Relaxed crystal structures

Ti4Si (P4/nmm), relaxed in r2SCAN:
{"group": "P4/nmm", "origin": 2, "cell": {"a": 3.552, "c": 13.295}, "sites": [["Ti", "2a", 0.75, 0.25, 0], ["Ti", "2c", 0.25, 0.25, 0.2029], ["Ti", "2c", 0.25, 0.25, 0.4452], ["Ti", "2c", 0.25, 0.25, 0.6621], ["Si", "2c", 0.25, 0.25, 0.8549]]}

Ti4Si (Ibam), relaxed in r2SCAN:
{"group": "Ibam", "cell": {"a": 11.701, "b": 5.747, "c": 4.854}, "sites": [["Si", "4a", 0, 0, 0.25], ["Ti", "8j", 0.1852, 0.1471, 0], ["Ti", "8j", 0.0821, 0.639, 0]]}

Ti4Si (Pbcm), relaxed in r2SCAN:
{"group": "Pbcm", "cell": {"a": 5.095, "b": 6.739, "c": 9.686}, "sites": [["Ti", "4c", 0.6265, 0.25, 0], ["Ti", "8e", 0.1478, 0.1009, 0.0936], ["Ti", "4d", 0.6383, 0.9434, 0.25], ["Si", "4d", 0.1615, 0.7977, 0.25]]}

Ti4Si (Fmmm), relaxed in r2SCAN:
{"group": "Fmmm", "cell": {"a": 8.446, "b": 4.834, "c": 48.286}, "sites": [["Ti", "8g", 0.3335, 0, 0], ["Ti", "8i", 0, 0, 0.0279], ["Ti", "16n", 0.3328, 0, 0.0565], ["Ti", "8i", 0, 0, 0.0843], ["Ti", "16n", 0.3402, 0, 0.1137], ["Ti", "8i", 0, 0, 0.1404], ["Si", "16j", 0.25, 0.25, 0.1591], ["Ti", "8i", 0, 0, 0.3229], ["Ti", "16n", 0.1557, 0, 0.2045], ["Ti", "8i", 0, 0, 0.268], ["Si", "8f", 0.25, 0.25, 0.25]]}

Ti4Si (C2/m), relaxed in r2SCAN:
{"group": "C2/m", "cell": {"a": 4.949, "b": 8.768, "c": 59.724, "beta": 92.86}, "sites": [["Ti", "4g", 0, 0.347, 0], ["Ti", "4i", 0.0135, 0, 0.0224], ["Si", "8j", 0.2718, 0.25, 0.0362], ["Ti", "4i", 0.5301, 0, 0.05], ["Ti", "8j", 0.0435, 0.1529, 0.0724], ["Ti", "4i", 0.557, 0, 0.0948], ["Si", "8j", 0.3153, 0.25, 0.1086], ["Ti", "4i", 0.0736, 0, 0.1224], ["Ti", "8j", 0.087, 0.3471, 0.1448], ["Ti", "4i", 0.1006, 0, 0.1673], ["Si", "8j", 0.3588, 0.25, 0.1809], ["Ti", "4i", 0.6172, 0, 0.1949], ["Ti", "8j", 0.1306, 0.1533, 0.2171], ["Ti", "4i", 0.6432, 0, 0.2401], ["Si", "8j", 0.4017, 0.2502, 0.2531], ["Ti", "4i", 0.1615, 0, 0.2695], ["Ti", "8j", 0.1719, 0.3493, 0.2886], ["Ti", "4i", 0.7154, 0, 0.3308], ["Ti", "8j", 0.695, 0.3462, 0.3196], ["Ti", "4i", 0.1361, 0, 0.3628], ["Ti", "8j", 0.0659, 0.3081, 0.3629], ["Ti", "4i", 0.7666, 0, 0.3984], ["Ti", "8j", 0.7713, 0.3329, 0.4031], ["Ti", "4i", 0.1243, 0, 0.4408], ["Ti", "8j", 0.1389, 0.3385, 0.4408], ["Ti", "4i", 0.8176, 0, 0.4806], ["Ti", "8j", 0.8182, 0.3331, 0.4805]]}

Ti4Si (R-3m), relaxed in r2SCAN:
{"group": "R-3m", "cell": {"a": 4.451, "c": 14.166}, "sites": [["Ti", "6c", 0, 0, 0.2016], ["Ti", "6c", 0, 0, 0.4019], ["Si", "3a", 0, 0, 0]]}

Ti4Si (R-3m), no spin, relaxed in r2SCAN:
{"group": "R-3m", "cell": {"a": 4.471, "c": 13.795}, "sites": [["Ti", "6c", 0, 0, 0.1949], ["Ti", "6c", 0, 0, 0.3998], ["Si", "3a", 0, 0, 0]]}

Ti4Si (P-1), relaxed in r2SCAN:
{"group": "P-1", "cell": {"a": 5.16, "b": 5.234, "c": 7.486, "alpha": 71.68, "beta": 72.36, "gamma": 60.24}, "sites": [["Ti", "2i", 0.0131, 0.4572, 0.1854], ["Ti", "2i", 0.0504, 0.1721, 0.5944], ["Ti", "2i", 0.3178, 0.8273, 0.013], ["Ti", "2i", 0.4893, 0.3731, 0.346], ["Si", "2i", 0.4423, 0.9167, 0.2951]]}
